Relaxed point defects in LiAlGe2P4 (I-4)

Each is one defect in a periodic cell, named by the atoms that it adds and removes. Nearby atoms may have rearranged, and its site needn't be the most stable one. Unless it was free, the lattice is the bulk crystal's, which may come from another functional.

One P vacancy (Al6Ge12Li6P23, charge +3), loosely relaxed in r2SCAN:
47
Lattice="2.7435 -8.2304 -5.3627 2.7435 8.2304 -5.3627 8.2304 -2.7435 5.3627" pbc="T T T"
Al 5.476 -2.763 -8.194
Ge 8.514 -0.415 -7.691
Al 5.084 3.068 -7.681
P 4.056 -4.103 -6.816
P 6.766 -1.384 -6.709
P 4.114 1.222 -6.742
Ge 5.693 -5.212 -5.763
Li 8.147 -2.868 -5.296
Ge 5.492 0.016 -5.323
Ge 11.009 -0.037 -5.275
Li 2.918 -8.062 -5.152
P 12.309 -4.08 -4.09
P 4.117 -1.363 -4.08
P 6.87 1.359 -4.061
P 4.184 4.094 -4.098
P 9.616 -1.405 -4.031
P 6.628 -4.321 -3.95
Ge 5.562 2.767 -2.752
Al 8.257 -5.596 -2.716
Ge 10.911 -2.82 -2.713
Ge 5.42 -2.701 -2.715
Al 2.705 0.011 -2.747
Al 8.249 -0.006 -2.678
P 9.534 -4.128 -1.359
P 6.83 -1.416 -1.369
P 4.137 1.41 -1.437
P 9.687 -9.543 -1.253
P 6.888 -6.958 -1.278
P 4.123 -4.048 -1.297
P 1.402 -1.335 -1.27
P 9.627 1.43 -1.347
P 6.862 4.09 -1.332
Li 10.983 -0.033 -0.053
Li 5.499 -5.496 -0.026
Li 10.963 -5.484 -0.042
Ge 8.189 -2.756 -0.048
Ge 2.763 -2.708 0.027
Li 5.488 0.045 -0.049
Ge 8.249 2.747 -0.044
P 9.535 -6.766 1.346
P 6.869 -4.092 1.316
P 4.155 -1.362 1.34
P 9.548 -1.391 1.251
P 6.918 1.368 1.266
Ge 8.216 -0.041 2.593
Ge 8.2 -5.381 2.718
Al 5.575 -2.748 2.753

One P vacancy (Al6Ge12Li6P23, charge -3), loosely relaxed in r2SCAN:
47
Lattice="2.7435 -8.2304 -5.3627 2.7435 8.2304 -5.3627 8.2304 -2.7435 5.3627" pbc="T T T"
Al 5.523 -2.856 -7.962
P 4.312 1.335 -6.85
P 6.931 -1.462 -6.652
P 4.024 -4.119 -6.645
Ge 5.579 -0.052 -5.429
Li 2.866 2.694 -5.442
Li 8.145 -2.996 -5.276
Ge 5.515 5.485 -5.319
Li 3.123 -7.937 -5.03
Ge 4.748 -5.75 -4.972
P 9.667 -1.447 -4.065
P 6.961 1.334 -4.145
P 6.501 -4.352 -4.05
P 12.434 -4.137 -4.042
P 4.148 -1.295 -4.04
P 4.214 4.078 -4.012
Al 2.903 -5.392 -2.97
Ge 5.324 -8.194 -2.856
Al 8.124 -5.506 -2.733
Ge 11.056 -2.771 -2.713
Ge 5.468 -2.75 -2.711
Al 8.281 -0.025 -2.739
Ge 5.536 2.598 -2.689
Al 2.826 0.104 -2.61
P 6.854 -6.993 -1.416
P 4.084 -4.065 -1.373
P 9.533 -4.04 -1.402
P 6.85 -1.369 -1.363
P 6.919 4.033 -1.359
P 9.694 -9.574 -1.256
P 1.419 -1.336 -1.275
P 9.628 1.401 -1.342
P 3.955 1.65 -1.277
Li 5.578 -5.46 -0.112
Li 5.351 0.076 -0.116
Ge 8.22 -8.23 -0.023
Li 10.895 -5.408 -0.006
Ge 8.234 -2.674 -0.014
Ge 8.282 2.743 0.001
P 9.487 -6.809 1.338
P 6.903 -4.056 1.329
P 9.584 -1.332 1.334
P 6.863 1.401 1.279
P 4.12 -1.395 1.372
Ge 8.229 -5.419 2.711
Al 5.519 -2.718 2.726
Ge 8.212 0.074 2.689

One P vacancy (Al6Ge12Li6P23, charge +1), relaxed in r2SCAN:
47
Lattice="2.7435 -8.2304 -5.3627 2.7435 8.2304 -5.3627 8.2304 -2.7435 5.3627" pbc="T T T"
Al 5.488 -2.798 -8.014
Al 5.172 3.008 -7.857
P 6.85 -1.279 -6.757
P 4.117 -4.242 -6.67
P 4.114 1.287 -6.741
Li 8.203 -2.776 -5.393
Ge 5.505 0.008 -5.36
Li 2.756 2.73 -5.366
Li 8.232 2.706 -5.392
Ge 5.373 -5.691 -5.287
Ge 5.496 5.487 -5.343
Li 3.076 -7.973 -5.064
P 6.723 -4.217 -4.083
P 4.141 -1.377 -4.079
P 9.625 -1.362 -4.067
P 12.376 -4.091 -4.036
P 6.816 1.372 -4.015
P 4.166 4.106 -4.019
Ge 5.484 -8.218 -2.813
Al 8.245 -5.494 -2.738
Ge 10.947 -2.771 -2.736
Ge 5.483 -2.75 -2.744
Al 2.759 -0.009 -2.698
Al 8.236 -0.002 -2.692
Ge 5.48 2.733 -2.65
Al 8.259 5.482 -2.63
P 6.847 -6.901 -1.427
P 4.113 -4.078 -1.352
P 9.586 -4.088 -1.368
P 6.869 -1.441 -1.373
P 9.667 -9.586 -1.263
P 1.389 -1.37 -1.283
P 4.1 1.374 -1.315
P 9.625 1.41 -1.343
P 6.881 4.059 -1.31
Ge 8.203 -8.244 -0.054
Li 10.996 -5.491 -0.077
Ge 8.228 -2.752 -0.024
Li 5.526 -0.017 -0.036
Ge 8.285 2.747 -0.002
P 9.5 -6.777 1.255
P 6.865 -4.094 1.311
P 4.128 -1.394 1.319
P 9.563 -1.4 1.316
P 6.932 1.379 1.3
Ge 8.197 -5.41 2.706
Ge 8.234 -0.018 2.666

One P vacancy (Al6Ge12Li6P23, charge -1), relaxed in r2SCAN:
47
Lattice="2.7435 -8.2304 -5.3627 2.7435 8.2304 -5.3627 8.2304 -2.7435 5.3627" pbc="T T T"
Al 5.51 -2.707 -8.07
Ge 8.019 0.068 -8.122
Al 5.411 2.817 -7.968
P 4.091 -4.076 -6.815
P 4.18 1.254 -6.735
P 6.9 -1.433 -6.623
Ge 5.522 -0.087 -5.351
Li 2.798 2.718 -5.397
Ge 5.069 -5.64 -5.34
Li 8.197 -2.892 -5.266
Li 3.188 -7.842 -5.063
P 6.631 -4.292 -4.089
P 12.41 -4.007 -4.11
P 4.118 -1.38 -4.025
P 9.649 -1.376 -4.048
P 6.801 1.351 -4.022
P 4.175 4.124 -4.044
Al 8.145 -5.531 -2.74
Ge 5.495 -2.783 -2.734
Ge 10.969 -2.78 -2.729
Al 2.758 0.027 -2.669
Al 8.238 0 -2.697
Ge 5.455 2.733 -2.645
P 6.871 -6.995 -1.388
P 9.539 -4.092 -1.397
P 6.847 -1.417 -1.359
P 9.718 -9.577 -1.293
P 4.156 -4.105 -1.333
P 1.414 -1.377 -1.261
P 9.632 1.412 -1.347
P 4.005 1.479 -1.291
P 6.899 4.08 -1.338
Li 10.955 -5.466 -0.07
Li 5.426 0.015 -0.052
Ge 8.251 -8.259 -0.037
Li 5.547 -5.558 -0.009
Ge 2.801 -2.746 0.031
Ge 8.229 -2.736 -0.028
Ge 8.297 2.784 -0.019
P 6.897 1.418 1.248
P 9.587 -6.861 1.31
P 6.91 -4.108 1.331
P 9.566 -1.376 1.307
P 4.083 -1.362 1.382
Ge 8.214 0.06 2.628
Ge 8.266 -5.445 2.71
Al 5.527 -2.715 2.707

One P vacancy (Al6Ge12Li6P23, charge +2, atomic moments summing to 0.4 μB), loosely relaxed in r2SCAN:
47
Lattice="2.7435 -8.2304 -5.3627 2.7435 8.2304 -5.3627 8.2304 -2.7435 5.3627" pbc="T T T"
Al 5.481 -2.777 -8.11
Ge 8.396 -0.233 -7.896
Al 5.134 3.028 -7.773
P 4.073 -4.156 -6.772
P 6.809 -1.36 -6.705
P 4.114 1.251 -6.731
Ge 5.47 -5.472 -5.525
Li 2.761 2.722 -5.383
Li 8.197 -2.823 -5.338
Ge 5.497 0.005 -5.336
Ge 10.98 -0.034 -5.334
Li 3.015 -7.993 -5.114
P 12.35 -4.071 -4.068
P 4.121 -1.376 -4.083
P 4.183 4.106 -4.056
P 6.686 -4.242 -4.029
P 9.617 -1.383 -4.036
P 6.842 1.362 -4.033
Al 8.241 -5.535 -2.737
Ge 10.932 -2.795 -2.721
Ge 5.447 -2.724 -2.729
Al 2.731 0.003 -2.726
Al 8.242 0 -2.674
Ge 5.52 2.752 -2.7
Al 8.293 5.479 -2.62
P 9.555 -4.106 -1.367
P 6.845 -1.429 -1.369
P 4.11 1.399 -1.383
P 9.673 -9.56 -1.263
P 6.885 -6.926 -1.341
P 4.121 -4.07 -1.325
P 1.393 -1.351 -1.283
P 9.629 1.42 -1.335
P 6.874 4.077 -1.325
Li 10.969 -5.487 -0.066
Li 5.501 0.024 -0.054
Li 5.498 -5.514 -0.024
Ge 8.204 -2.755 -0.038
Ge 2.758 -2.726 0.012
Ge 8.271 2.753 -0.022
P 9.521 -6.774 1.303
P 6.869 -4.098 1.316
P 4.161 -1.39 1.312
P 9.549 -1.397 1.281
P 6.917 1.381 1.274
Ge 8.215 -0.025 2.618
Ge 8.199 -5.402 2.714

One P vacancy (Al6Ge12Li6P23, charge -2, atomic moments summing to 0.4 μB), loosely relaxed in r2SCAN:
47
Lattice="2.7435 -8.2304 -5.3627 2.7435 8.2304 -5.3627 8.2304 -2.7435 5.3627" pbc="T T T"
Al 5.514 -2.757 -8.025
P 4.265 1.327 -6.816
P 4.062 -4.086 -6.742
P 6.914 -1.438 -6.638
Ge 5.537 -0.051 -5.403
Li 2.829 2.695 -5.43
Li 8.181 -2.915 -5.267
Ge 5.539 5.455 -5.338
Ge 4.956 -5.664 -5.187
Li 3.16 -7.893 -5.037
P 6.59 -4.289 -4.062
P 12.412 -4.059 -4.079
P 9.658 -1.395 -4.053
P 6.842 1.355 -4.057
P 4.134 -1.33 -4.036
P 4.174 4.099 -4.03
Al 2.877 -5.475 -2.908
Ge 5.297 -8.186 -2.826
Al 8.135 -5.51 -2.721
Ge 5.475 -2.758 -2.711
Ge 11.018 -2.753 -2.713
Al 8.248 -0.005 -2.716
Al 2.769 0.045 -2.642
Ge 5.465 2.691 -2.642
P 6.853 -6.998 -1.404
P 4.119 -4.11 -1.381
P 9.544 -4.055 -1.394
P 6.847 -1.389 -1.356
P 9.706 -9.576 -1.267
P 1.41 -1.374 -1.259
P 9.621 1.406 -1.34
P 3.963 1.52 -1.253
P 6.904 4.06 -1.33
Li 5.546 -5.515 -0.051
Ge 8.24 -8.231 -0.027
Li 10.923 -5.434 -0.036
Ge 8.226 -2.708 -0.017
Li 5.396 0.027 -0.049
Ge 8.286 2.761 0
P 9.546 -6.837 1.327
P 6.907 -4.091 1.334
P 9.569 -1.357 1.324
P 6.878 1.412 1.28
P 4.099 -1.41 1.38
Ge 8.25 -5.448 2.709
Al 5.525 -2.728 2.721
Ge 8.211 0.062 2.662

One Li vacancy (Al6Ge12Li5P24, charge -1), loosely relaxed in r2SCAN:
47
Lattice="2.7435 -8.2304 -5.3627 2.7435 8.2304 -5.3627 8.2304 -2.7435 5.3627" pbc="T T T"
Al 5.472 -2.707 -8.091
P 4.123 -4.146 -6.725
P 6.841 -1.331 -6.693
P 4.116 1.33 -6.702
Ge 5.44 -5.505 -5.363
Li 8.217 -2.758 -5.365
Ge 5.466 -0.003 -5.36
Li 2.744 2.739 -5.363
P 4.068 -6.964 -4.151
P 12.402 -4.011 -4.142
P 6.793 -4.146 -4.03
P 4.129 -1.367 -4.012
P 9.641 -1.371 -4.033
P 6.815 1.36 -4.031
P 4.159 4.126 -4.031
Ge 5.459 -8.217 -2.714
Al 2.76 -5.534 -2.735
Al 8.232 -5.494 -2.687
Ge 11.001 -2.769 -2.717
Ge 5.482 -2.749 -2.684
Al 8.237 -0.003 -2.685
Ge 5.489 2.748 -2.677
Al 2.704 -0.02 -2.632
P 4.096 -4.081 -1.352
P 6.874 -6.914 -1.347
P 9.602 -4.081 -1.342
P 6.869 -1.418 -1.328
P 4.099 1.421 -1.326
P 9.6 1.413 -1.335
P 6.882 4.069 -1.32
P 9.704 -9.631 -1.222
P 1.292 -1.347 -1.209
Ge 8.246 -8.26 -0.021
Li 5.494 -5.487 -0.009
Li 10.972 -5.502 -0.008
Ge 2.74 -2.73 -0.004
Ge 8.243 -2.749 0.002
Li 5.487 0.007 0.005
Ge 8.277 2.768 0.017
P 9.562 -6.877 1.333
P 6.91 -4.114 1.343
P 9.568 -1.381 1.344
P 6.917 1.394 1.329
P 4.095 -1.389 1.359
Ge 8.266 -5.473 2.711
Al 5.537 -2.73 2.729
Ge 8.207 -0.02 2.702

One Al vacancy (Al5Ge12Li6P24, charge -3), relaxed in r2SCAN:
47
Lattice="2.7435 -8.2304 -5.3627 2.7435 8.2304 -5.3627 8.2304 -2.7435 5.3627" pbc="T T T"
Al 5.507 -2.761 -8.058
P 4.239 1.375 -6.839
P 4.161 -4.172 -6.668
P 6.865 -1.342 -6.71
Li 2.811 2.709 -5.461
Li 8.23 -2.743 -5.363
Ge 5.411 0.001 -5.439
Li 2.769 -8.164 -5.276
Ge 5.479 -5.571 -5.299
Li 2.71 -2.822 -5.271
P 6.82 1.331 -4.09
P 4.193 4.133 -4.07
P 6.817 -4.108 -4.021
P 12.28 -4.138 -4.015
P 4.192 -1.386 -4.015
P 9.668 -1.39 -4.032
P 4.097 -6.729 -3.899
Ge 5.438 -8.186 -2.755
Al 8.189 -5.498 -2.661
Al 2.755 -0.025 -2.691
Al 8.25 -0.003 -2.719
Ge 5.519 2.729 -2.727
Ge 5.45 -2.792 -2.592
Ge 11.005 -2.724 -2.588
P 3.976 -4.14 -1.481
P 4.13 1.417 -1.362
P 9.598 1.434 -1.362
P 9.574 -9.53 -1.287
P 6.841 -6.92 -1.329
P 9.584 -4.122 -1.303
P 1.354 -1.376 -1.311
P 6.901 -1.393 -1.339
P 6.874 4.082 -1.339
Li 5.42 -5.426 -0.09
Ge 2.822 -2.754 -0.082
Ge 8.229 -2.746 0.001
Li 5.492 -0.006 -0.007
Ge 8.231 2.726 -0.007
Ge 8.249 -8.128 0.072
P 6.863 -4.08 1.328
P 4.066 -1.372 1.335
P 9.58 -1.364 1.321
P 6.896 1.375 1.355
P 9.602 -6.959 1.5
Ge 8.27 -5.485 2.61
Al 5.488 -2.698 2.682
Ge 8.245 -0.007 2.715

One Al vacancy (Al5Ge12Li6P24, charge -2, atomic moments summing to 0.5 μB), relaxed in r2SCAN:
47
Lattice="2.7435 -8.2304 -5.3627 2.7435 8.2304 -5.3627 8.2304 -2.7435 5.3627" pbc="T T T"
Li 5.511 0.075 -10.589
Al 5.508 -2.761 -8.051
P 4.182 1.379 -6.824
P 4.178 -4.191 -6.672
P 6.869 -1.334 -6.713
Ge 5.438 0.031 -5.459
Li 8.234 -2.729 -5.361
Li 2.79 2.712 -5.428
Ge 5.507 -5.58 -5.316
Li 2.78 -2.793 -5.323
P 6.83 1.352 -4.096
P 4.185 4.135 -4.064
P 6.834 -4.118 -4.031
P 12.274 -4.144 -3.999
P 4.198 -1.362 -4.045
P 9.675 -1.392 -4.011
P 4.152 -6.729 -3.878
Ge 5.474 -8.214 -2.748
Al 8.19 -5.515 -2.66
Al 2.759 -0.015 -2.707
Al 8.237 -0.008 -2.721
Ge 5.517 2.734 -2.728
Ge 5.457 -2.79 -2.641
Ge 10.991 -2.752 -2.578
P 3.875 -4.122 -1.575
P 4.142 1.406 -1.373
P 9.598 -9.549 -1.278
P 6.857 -6.933 -1.305
P 9.57 -4.141 -1.294
P 6.883 -1.416 -1.344
P 1.355 -1.344 -1.299
P 9.581 1.419 -1.337
P 6.868 4.073 -1.327
Li 5.388 -5.422 -0.143
Ge 2.795 -2.736 -0.063
Ge 8.224 -2.758 0.001
Li 5.5 -0.009 -0.015
Ge 8.22 2.727 0.014
Ge 8.27 -8.172 0.091
P 6.85 -4.1 1.317
P 4.1 -1.389 1.331
P 9.562 -1.372 1.32
P 6.892 1.362 1.359
P 9.617 -6.846 1.464
Ge 8.229 -5.461 2.682
Al 5.491 -2.72 2.703
Ge 8.246 -0.009 2.717

One Ge vacancy (Al6Ge11Li6P24, charge -4), loosely relaxed in r2SCAN:
47
Lattice="2.7435 -8.2304 -5.3627 2.7435 8.2304 -5.3627 8.2304 -2.7435 5.3627" pbc="T T T"
Al 5.584 -2.816 -8.125
Ge 8.223 -0.039 -8.028
Al 5.453 2.735 -7.96
P 4.12 -4.123 -6.694
P 6.872 -1.395 -6.688
P 4.154 1.293 -6.584
Ge 5.45 -5.627 -5.445
Li 8.327 -2.866 -5.441
Ge 10.965 -0.013 -5.366
Ge 5.642 -0.013 -5.266
Li 8.123 2.666 -5.265
Li 2.84 2.835 -5.255
Ge 5.361 5.517 -5.294
P 6.745 -4.165 -4.081
P 12.362 -4.141 -3.985
P 4.149 -1.379 -4.04
P 9.672 -1.411 -4.011
P 4.1 -6.854 -3.95
P 6.712 1.364 -3.851
P 4.33 4.097 -3.894
Al 8.216 -5.489 -2.754
Al 8.207 0.024 -2.765
Ge 5.457 -2.773 -2.679
Ge 11.054 -2.753 -2.658
Al 2.789 0.069 -2.644
Ge 10.936 2.742 -2.644
Al 8.158 5.455 -2.615
P 4.102 1.56 -1.495
P 6.851 3.938 -1.502
P 9.601 -9.531 -1.369
P 9.582 -4.082 -1.362
P 1.369 -1.36 -1.392
P 6.871 -1.418 -1.35
P 6.863 -6.871 -1.33
P 4.054 -4.041 -1.276
P 9.607 1.364 -1.306
Li 5.413 0.106 -0.137
Ge 8.246 2.876 -0.096
Li 10.96 -10.959 -0.003
Li 10.949 -5.492 -0.003
Ge 8.206 -2.755 -0.013
P 6.878 -4.104 1.336
P 9.547 -1.368 1.297
P 4.103 -1.332 1.303
P 6.93 1.426 1.257
P 9.546 -6.872 1.359
Ge 8.244 0.054 2.65

One Ge vacancy (Al6Ge11Li6P24, charge -3, atomic moments summing to 0.5 μB), loosely relaxed in r2SCAN:
47
Lattice="2.7435 -8.2304 -5.3627 2.7435 8.2304 -5.3627 8.2304 -2.7435 5.3627" pbc="T T T"
Al 5.539 -2.792 -8.077
Ge 8.225 -0.034 -8.02
Al 5.464 2.73 -7.975
P 4.1 -4.119 -6.673
P 6.883 -1.397 -6.674
P 4.17 1.27 -6.613
Ge 5.446 -5.601 -5.424
Li 8.326 -2.887 -5.442
Ge 10.965 -0.017 -5.362
Ge 5.633 -0.014 -5.267
Li 2.788 2.728 -5.318
Li 8.168 2.692 -5.298
Ge 5.409 5.504 -5.305
P 6.746 -4.16 -4.065
P 4.113 -6.86 -3.959
P 12.358 -4.128 -3.993
P 4.152 -1.365 -4.025
P 9.659 -1.41 -4.016
P 4.187 4.088 -3.987
P 6.763 1.389 -3.9
Al 8.218 -5.486 -2.741
Ge 5.466 -2.757 -2.677
Ge 11.034 -2.754 -2.662
Al 8.207 0.025 -2.739
Ge 10.956 2.74 -2.652
Al 2.785 0.063 -2.627
Al 8.2 5.462 -2.616
P 4.092 1.611 -1.517
P 6.883 3.932 -1.521
P 9.611 -9.529 -1.356
P 9.58 -4.075 -1.356
P 1.373 -1.38 -1.359
P 6.872 -6.88 -1.33
P 4.076 -4.055 -1.287
P 6.867 -1.411 -1.337
P 9.608 1.388 -1.302
Li 5.404 0.12 -0.14
Ge 8.242 2.864 -0.07
Li 10.968 -10.959 0
Li 10.941 -5.47 0.016
Ge 8.209 -2.752 -0.01
P 6.895 -4.106 1.337
P 9.534 -1.383 1.326
P 4.101 -1.344 1.317
P 6.922 1.422 1.266
P 9.551 -6.878 1.355
Ge 8.237 0.056 2.661

One interstitial P atom (Al6Ge12Li6P25, charge +1), loosely relaxed in r2SCAN:
49
Lattice="2.7435 -8.2304 -5.3627 2.7435 8.2304 -5.3627 8.2304 -2.7435 5.3627" pbc="T T T"
P 5.3 1.478 -8.959
Al 5.508 -2.823 -8.008
Ge 8.39 -0.14 -7.917
P 4.391 1.198 -6.957
P 4.126 -4.23 -6.657
P 6.935 -1.448 -6.654
Li 2.922 2.709 -5.538
Ge 5.53 -5.56 -5.376
Li 2.813 -2.718 -5.404
Ge 5.64 -0.038 -5.355
Li 8.275 -2.83 -5.258
P 4.501 -7.399 -4.283
P 4.196 -1.33 -4.083
P 4.189 4.117 -4.057
P 6.778 -4.187 -3.98
P 12.283 -4.234 -3.977
P 9.716 -1.357 -4.034
P 6.904 1.393 -4.048
Al 8.229 -5.546 -2.676
Ge 10.915 -2.839 -2.683
Ge 5.53 -2.67 -2.703
Al 2.776 0.028 -2.734
Al 8.312 0.024 -2.703
Ge 5.547 2.757 -2.702
Al 2.51 -4.761 -2.564
Al 8.247 5.503 -2.63
P 1.392 -1.365 -1.39
P 6.933 -1.37 -1.374
P 4.168 1.41 -1.385
P 9.658 -9.542 -1.348
P 6.894 -6.917 -1.272
P 9.568 -4.124 -1.31
P 9.645 1.435 -1.324
P 6.895 4.062 -1.304
P 4.178 -3.918 -1.248
Li 10.844 5.321 -0.074
Ge 8.309 -8.212 0.015
Li 5.509 -5.462 -0.044
Ge 8.234 -2.725 -0.017
Li 5.503 -0.021 -0.047
Ge 8.215 2.681 0.014
Ge 2.744 -2.634 0.056
P 9.632 -1.358 1.238
P 9.381 -6.539 1.264
P 6.815 -4 1.307
P 6.882 1.326 1.324
P 4.177 -1.386 1.372
Ge 8.275 -0.019 2.626
Ge 8.095 -5.327 2.681

One interstitial P atom (Al6Ge12Li6P25, charge +3), loosely relaxed in r2SCAN:
49
Lattice="2.7435 -8.2304 -5.3627 2.7435 8.2304 -5.3627 8.2304 -2.7435 5.3627" pbc="T T T"
Al 5.461 -2.746 -8.033
Al 5.401 2.734 -7.983
Ge 8.118 0.056 -7.917
P 4.025 -4.097 -6.713
P 6.783 -1.361 -6.64
P 4.037 1.309 -6.649
Ge 5.418 -0.005 -5.354
Li 13.632 -2.775 -5.282
Li 8.183 -2.747 -5.343
Ge 10.932 0.006 -5.291
Li 2.769 2.807 -5.303
Li 8.203 2.78 -5.262
Ge 5.286 -5.355 -5.232
P 4.058 -6.856 -3.972
P 12.219 -4.198 -3.993
P 6.773 -4.079 -4.002
P 9.624 -1.423 -4.021
P 6.83 1.313 -3.994
P 4.223 4.188 -3.986
P 4.134 -1.367 -3.923
Ge 10.924 -2.784 -2.654
Ge 10.945 2.718 -2.66
Ge 5.594 2.82 -2.697
Al 8.082 -5.474 -2.612
Ge 5.497 -2.777 -2.585
Al 2.629 -0.069 -2.606
Al 8.28 -0.083 -2.632
Li 5.47 0.035 -2.427
P 9.578 -9.544 -1.253
P 4.096 -4.11 -1.293
P 9.55 -4.099 -1.313
P 1.285 -1.426 -1.253
P 9.585 1.386 -1.31
P 6.868 4.163 -1.331
P 6.797 -6.903 -1.222
P 6.853 -1.419 -1.194
P 4.012 1.522 -1.175
Ge 2.761 -2.722 -0.061
Ge 8.221 2.767 -0.092
Li 10.923 -5.45 0.061
Ge 8.28 -2.765 0.06
P 4.789 0.781 0.795
P 9.539 -6.862 1.372
P 6.914 -4.094 1.366
P 4.061 -1.264 1.368
P 9.602 -1.346 1.382
P 6.846 1.429 1.359
Al 5.579 -2.699 2.695
Ge 8.199 -0.075 2.726

One interstitial P atom (Al6Ge12Li6P25, charge -1), loosely relaxed in r2SCAN:
49
Lattice="2.7435 -8.2304 -5.3627 2.7435 8.2304 -5.3627 8.2304 -2.7435 5.3627" pbc="T T T"
Al 5.504 -2.692 -8.073
P 4.215 -4.133 -6.725
P 6.869 -1.333 -6.695
P 4.166 1.307 -6.721
Ge 5.554 -5.488 -5.385
Li 8.249 -2.747 -5.359
Ge 5.481 -0.042 -5.365
Li 8.189 2.732 -5.385
Ge 5.39 5.484 -5.427
Ge 10.72 -0.096 -5.185
P 4.172 -6.812 -4.07
P 4.077 4.107 -4.081
P 6.899 -4.181 -3.997
P 12.356 -3.997 -4.04
P 4.184 -1.456 -4.033
P 6.781 1.341 -4.024
P 9.428 -1.381 -3.791
Ge 5.45 -8.223 -2.714
Al 8.332 -5.626 -2.693
Al 2.734 -5.509 -2.73
Ge 5.529 -2.805 -2.659
Al 2.798 -0.06 -2.705
Ge 5.417 2.721 -2.723
Ge 10.946 -2.751 -2.642
Al 8.087 0.041 -2.52
P 6.788 4.167 -1.521
P 4.053 -4.091 -1.351
P 1.321 -1.42 -1.421
P 9.552 1.523 -1.37
P 6.834 -6.929 -1.337
P 9.611 -4.136 -1.316
P 4.14 1.355 -1.333
P 6.78 -1.436 -1.199
P 9.15 -9.946 -0.898
Li 11.008 0.065 -0.205
Ge 8.278 3.024 -0.169
Li 10.963 -5.587 -0.009
Ge 8.271 -2.76 -0.008
Li 0.091 0.049 -0.043
Li 5.546 0.071 0.184
P 9.818 -1.446 1.152
P 3.952 -1.349 1.217
P 7.128 1.596 1.156
P 9.496 -6.946 1.297
P 6.907 -4.114 1.278
Ge 8.618 0.165 2.326
Al 5.44 -2.707 2.516
Ge 8.213 -5.505 2.586
P 6.555 -0.563 2.675

One interstitial P atom (Al6Ge12Li6P25, charge -3), relaxed in r2SCAN:
49
Lattice="2.7435 -8.2304 -5.3627 2.7435 8.2304 -5.3627 8.2304 -2.7435 5.3627" pbc="T T T"
Al 5.469 2.726 -8.056
Al 5.409 -2.781 -8.022
Ge 8.171 -0.018 -8.021
P 6.802 -1.37 -6.669
P 4.126 1.308 -6.719
P 4.187 -4.218 -6.647
Li 8.253 -2.787 -5.378
Li 8.178 2.708 -5.358
Ge 5.361 5.455 -5.38
Li 2.865 -8.202 -5.315
Ge 5.58 -5.477 -5.335
Li 2.774 -2.865 -5.322
Ge 5.425 -0.042 -5.338
Ge 10.804 -0.124 -5.221
P 4.194 -6.796 -3.998
P 12.346 -4.043 -4.034
P 4.13 -1.421 -3.966
P 6.762 1.327 -4.003
P 4.045 4.076 -4.044
P 6.93 -4.182 -3.942
P 9.468 -1.389 -3.839
Al 8.276 -5.63 -2.675
Ge 5.512 -2.808 -2.682
Ge 10.942 -2.796 -2.664
Ge 5.429 2.747 -2.698
Ge 10.907 2.707 -2.737
Al 2.763 -0.059 -2.64
Al 8.106 0.009 -2.545
P 6.86 4.281 -1.637
P 1.298 -1.448 -1.373
P 6.828 -6.962 -1.289
P 9.656 -4.222 -1.345
P 4.045 -4.09 -1.314
P 4.136 1.361 -1.318
P 9.498 1.509 -1.326
P 6.841 -1.493 -1.209
P 9.354 -9.851 -1.013
Ge 8.185 3.083 -0.195
Li 10.932 0.029 -0.141
Ge 8.355 -2.836 -0.025
Li 5.54 0.01 0.113
P 6.828 1.767 1.016
P 9.858 -1.586 1.173
P 3.912 -1.321 1.21
P 9.488 -6.935 1.343
P 6.914 -4.121 1.261
Ge 8.767 0.434 1.978
Al 5.56 -2.55 2.426
P 6.716 -0.426 2.566

One interstitial P atom (Al6Ge12Li6P25, charge +2, atomic moments summing to 0.5 μB), loosely relaxed in r2SCAN:
49
Lattice="2.7435 -8.2304 -5.3627 2.7435 8.2304 -5.3627 8.2304 -2.7435 5.3627" pbc="T T T"
Al 5.463 -2.759 -8.026
Ge 8.12 0.055 -7.917
Al 5.383 2.739 -7.938
P 4.043 -4.089 -6.677
P 6.791 -1.371 -6.637
P 4.027 1.298 -6.615
Li 8.192 -2.763 -5.337
Li 13.642 -2.765 -5.27
Ge 5.437 -0.014 -5.348
Ge 10.948 -0.009 -5.296
Li 2.761 2.823 -5.302
Li 8.227 2.787 -5.289
Ge 5.269 -5.357 -5.193
P 12.234 -4.196 -3.995
P 6.791 -4.102 -3.978
P 9.637 -1.429 -4.006
P 6.87 1.306 -4.024
P 4.23 4.194 -3.997
P 4.027 -6.842 -3.928
P 4.154 -1.37 -3.911
Al 8.132 -5.541 -2.665
Ge 10.931 2.728 -2.652
Ge 5.595 2.806 -2.714
Ge 5.513 -2.782 -2.578
Ge 10.939 -2.801 -2.642
Al 2.618 -0.069 -2.629
Al 8.288 -0.078 -2.628
Li 5.471 0.068 -2.419
P 6.875 4.167 -1.356
P 9.61 -9.544 -1.257
P 4.088 -4.089 -1.276
P 9.549 -4.122 -1.326
P 1.28 -1.41 -1.262
P 9.567 1.409 -1.298
P 6.82 -6.91 -1.232
P 6.855 -1.407 -1.184
P 3.896 1.511 -1.205
Ge 8.18 2.765 -0.056
Ge 8.289 -2.765 0.047
Ge 2.753 -2.692 -0.047
Li 10.92 -5.449 0.084
P 4.667 0.836 0.705
P 4.061 -1.226 1.34
P 6.834 1.329 1.308
P 9.53 -6.869 1.395
P 6.913 -4.079 1.366
P 9.62 -1.359 1.367
Al 5.579 -2.674 2.691
Ge 8.247 -0.046 2.731
